Relaxed structures from a DFT study of the reaction H(g) + Br* → HBr(g) (abstraction by a radical) at a surface Ge atom on Br-covered Ge(111)

They can include metastable forms and reference structures, such as a clean host or a free molecule. Learned potentials proposed many of the starting structures, and made any amorphous part.

A slab (Br9Ge72H9), relaxed in r2SCAN+rVV10 with the first 27 atoms held:
90
Lattice="12.0007 0 0 -6.0004 10.3929 0 0 0 30" pbc="T T F"
H 0 0 6
H 4 0 6
H 8.001 0 6
H -2 3.464 6
H 2 3.464 6
H 6 3.464 6
H -4 6.929 6
H 0 6.929 6
H 4 6.929 6
Ge 0 0 7.54
Ge 4 0 7.54
Ge 8.001 0 7.54
Ge -2 3.464 7.54
Ge 2 3.464 7.54
Ge 6 3.464 7.54
Ge -4 6.929 7.54
Ge 0 6.929 7.54
Ge 4 6.929 7.54
Ge 0 2.309 8.357
Ge 4 2.309 8.357
Ge 8.001 2.309 8.357
Ge -2 5.774 8.357
Ge 2 5.774 8.357
Ge 6 5.774 8.357
Ge -4 9.238 8.357
Ge 0 9.238 8.357
Ge 4 9.238 8.357
Ge 0.002 2.308 10.794
Ge 4.003 2.308 10.794
Ge 8.003 2.308 10.794
Ge -1.998 5.772 10.794
Ge 2.003 5.772 10.794
Ge 6.003 5.772 10.794
Ge -3.998 9.237 10.794
Ge 0.003 9.237 10.794
Ge 4.002 9.237 10.794
Ge 2.004 1.152 11.612
Ge 6.004 1.152 11.612
Ge 10.005 1.152 11.612
Ge 0.004 4.617 11.612
Ge 4.005 4.617 11.612
Ge 8.005 4.616 11.612
Ge -1.996 8.081 11.612
Ge 2.004 8.08 11.612
Ge 6.004 8.081 11.612
Ge 2.006 1.151 14.058
Ge 6.007 1.151 14.058
Ge 10.007 1.151 14.058
Ge 0.006 4.615 14.058
Ge 4.007 4.615 14.058
Ge 8.007 4.615 14.058
Ge -1.994 8.079 14.058
Ge 2.006 8.079 14.058
Ge 6.006 8.079 14.058
Ge -1.992 3.46 14.88
Ge 2.008 3.46 14.88
Ge 6.008 3.459 14.88
Ge -3.992 6.924 14.88
Ge 0.008 6.924 14.88
Ge 4.008 6.924 14.881
Ge -5.992 10.388 14.88
Ge -1.992 10.388 14.88
Ge 2.008 10.388 14.88
Ge -1.991 3.458 17.331
Ge 2.009 3.459 17.331
Ge 6.01 3.459 17.332
Ge -3.991 6.923 17.331
Ge 0.01 6.923 17.331
Ge 4.01 6.922 17.332
Ge -5.991 10.387 17.331
Ge -1.991 10.387 17.331
Ge 2.01 10.388 17.331
Ge 0.011 2.303 18.114
Ge 4.011 2.303 18.114
Ge 8.012 2.303 18.115
Ge -1.989 5.767 18.113
Ge 2.011 5.767 18.115
Ge 6.011 5.767 18.115
Ge -3.989 9.232 18.115
Ge 0.011 9.232 18.114
Ge 4.011 9.231 18.114
Br 0.015 2.301 20.423
Br 4.014 2.3 20.422
Br 8.018 2.301 20.424
Br -1.982 5.764 20.421
Br 2.014 5.765 20.424
Br 6.016 5.766 20.424
Br -3.985 9.231 20.424
Br 0.016 9.228 20.422
Br 4.015 9.23 20.423

A slab (Br8Ge72H9, net moment 1 μB), relaxed in r2SCAN+rVV10 with the first 27 atoms held:
89
Lattice="12.0007 0 0 -6.0004 10.3929 0 0 0 30" pbc="T T F"
H 0 0 6
H 4 0 6
H 8.001 0 6
H -2 3.464 6
H 2 3.464 6
H 6 3.464 6
H -4 6.929 6
H 0 6.929 6
H 4 6.929 6
Ge 0 0 7.54
Ge 4 0 7.54
Ge 8.001 0 7.54
Ge -2 3.464 7.54
Ge 2 3.464 7.54
Ge 6 3.464 7.54
Ge -4 6.929 7.54
Ge 0 6.929 7.54
Ge 4 6.929 7.54
Ge 0 2.309 8.357
Ge 4 2.309 8.357
Ge 8.001 2.309 8.357
Ge -2 5.774 8.357
Ge 2 5.774 8.357
Ge 6 5.774 8.357
Ge -4 9.238 8.357
Ge 0 9.238 8.357
Ge 4 9.238 8.357
Ge 0.003 2.308 10.794
Ge 4.003 2.307 10.794
Ge 8.003 2.308 10.794
Ge -1.998 5.773 10.794
Ge 2.003 5.772 10.794
Ge 6.003 5.773 10.794
Ge -3.998 9.237 10.793
Ge 0.002 9.237 10.794
Ge 4.003 9.237 10.794
Ge 2.004 1.152 11.613
Ge 6.004 1.152 11.611
Ge 10.005 1.152 11.611
Ge 0.004 4.617 11.609
Ge 4.005 4.616 11.608
Ge 8.005 4.617 11.611
Ge -1.997 8.081 11.612
Ge 2.004 8.081 11.609
Ge 6.005 8.081 11.612
Ge 2.007 1.153 14.061
Ge 6.006 1.15 14.057
Ge 10.008 1.15 14.057
Ge 0.007 4.616 14.056
Ge 4.007 4.616 14.055
Ge 8.007 4.616 14.057
Ge -1.992 8.079 14.061
Ge 2.007 8.079 14.056
Ge 6.007 8.08 14.061
Ge -1.992 3.459 14.876
Ge 2.009 3.467 14.877
Ge 6.009 3.459 14.875
Ge -3.991 6.924 14.882
Ge 0.014 6.921 14.878
Ge 4.005 6.921 14.877
Ge -5.992 10.389 14.882
Ge -1.992 10.388 14.882
Ge 2.008 10.388 14.876
Ge -1.99 3.459 17.326
Ge 2.01 3.493 17.335
Ge 6.009 3.46 17.326
Ge -3.992 6.922 17.336
Ge 0.04 6.907 17.335
Ge 3.975 6.904 17.335
Ge -5.992 10.386 17.335
Ge -1.99 10.387 17.335
Ge 2.01 10.389 17.326
Ge 0.02 2.309 18.099
Ge 4.003 2.31 18.099
Ge 8.012 2.305 18.108
Ge -1.978 5.772 18.099
Ge 5.999 5.772 18.099
Ge -3.989 9.231 18.116
Ge 0.014 9.222 18.1
Ge 4.009 9.219 18.098
Ge 2.008 5.765 18.225
Br 0.048 2.348 20.411
Br 3.99 2.344 20.412
Br 8.017 2.302 20.418
Br -1.932 5.767 20.412
Br 5.966 5.766 20.413
Br -3.983 9.228 20.426
Br 0.042 9.184 20.412
Br 3.991 9.179 20.411
